Relaxed structures: R3m NiS(10-11) on Fdd2 PdF4(100)

1 cell of NiS(10-11) on 1 of PdF4(100), with [1-10-1] along [01-1]; the film is strained by −0.4% and −4.5% in the plane and +2.5% along its normal. The learned potential PET-MAD placed the film on the substrate, for up to three pairs of terminations. DFT then relaxed up to 6 Å on each side of the interface, with the rest of the substrate held and the rest of the film rigid, and the same atoms of each slab alone.

The interface (40 F, 12 Ni, 10 Pd and 12 S atoms), relaxed in r2SCAN+rVV10:
74
Lattice="5.4834 0 0 2.6379 4.8072 0 0 0 48" pbc="T T F"
F 3.426 1.442 6.555
F 4.721 3.71 6.897
Pd 4.273 2.283 7.963
F 2.721 3.004 8.635
F 4.053 0.612 9.06
F 1.327 0.597 9.219
F 5.388 3.046 9.413
Pd 2.699 0.015 10.312
F 2.749 1.612 11.241
F 6.821 4.039 11.42
F 5.502 1.573 11.572
F 4.069 4.036 11.561
Pd 5.441 0.071 12.634
F 4.078 0.738 13.695
F 2.622 3.173 13.694
F 1.303 0.769 13.848
F 5.397 3.142 13.847
Pd 6.76 2.475 14.909
F 2.759 1.631 15.969
F 6.831 3.991 15.97
F 5.501 1.631 16.123
F 4.09 3.991 16.122
Pd 4.018 2.475 17.183
F 4.045 0.769 18.244
F 2.655 3.142 18.245
F 1.336 0.738 18.397
F 5.364 3.173 18.398
Pd 2.699 0.071 19.458
F 2.771 1.587 20.52
F 6.82 4.035 20.519
F 5.512 1.587 20.672
F 4.078 4.035 20.673
Pd 5.441 0.071 21.733
F 4.078 0.738 22.795
F 2.622 3.173 22.794
F 1.303 0.769 22.948
F 5.397 3.142 22.947
Pd 6.759 2.476 24.005
F 2.783 1.644 25.043
F 6.824 3.981 25.07
F 5.494 1.632 25.217
F 4.103 3.977 25.228
Pd 4.022 2.473 26.294
F 1.367 0.901 27.34
F 2.673 3.223 27.319
F 4.065 0.779 27.389
F 5.266 3.177 27.618
Pd 2.594 0.178 28.574
F 2.782 1.958 29.509
F 3.712 4.625 29.906
S 6.366 4.174 30.495
Ni 1.803 2.316 31.052
Ni 4.518 4.636 31.668
Ni 3.967 1.089 31.817
S 5.989 1.372 32.48
S 3.26 2.972 32.535
S 5.681 4.788 33.519
Ni 6.817 3.003 33.885
Ni 3.399 1.945 34.644
Ni 1.281 0.683 34.7
S 5.441 2.229 35.483
S 2.679 3.84 35.484
S 2.603 0.889 36.513
Ni 6.327 3.856 36.84
Ni 6.258 1.552 37.724
Ni 2.898 2.811 37.727
S 4.964 3.174 38.449
S 7.579 4.723 38.449
S 2.12 1.698 39.593
Ni 5.843 4.67 39.996
Ni 5.65 2.25 40.438
Ni 2.575 3.676 40.436
S 4.743 0.593 41.461
S 4.465 3.674 41.464

The strained slab of R3m NiS(10-11) alone (12 Ni and 12 S atoms), relaxed in r2SCAN+rVV10:
24
Lattice="5.4834 0 0 2.6379 4.8072 0 0 0 25.6" pbc="T T F"
S 6.046 4.358 7.243
Ni 1.602 2.601 7.829
Ni 1.758 0.001 8.593
Ni 3.805 1.213 8.594
S 5.848 1.532 9.126
S 3.134 3.171 9.127
S 3.07 0.117 10.382
Ni 6.819 3.05 10.635
Ni 1.298 0.718 11.565
Ni 3.398 1.961 11.563
S 5.459 2.299 12.242
S 2.647 3.881 12.242
S 2.622 0.879 13.356
Ni 6.346 3.846 13.683
Ni 6.277 1.542 14.568
Ni 2.917 2.801 14.571
S 4.983 3.164 15.292
S 7.598 4.714 15.293
S 2.139 1.688 16.436
Ni 5.862 4.66 16.84
Ni 5.669 2.24 17.282
Ni 2.594 3.666 17.279
S 4.762 0.583 18.304
S 4.484 3.664 18.307
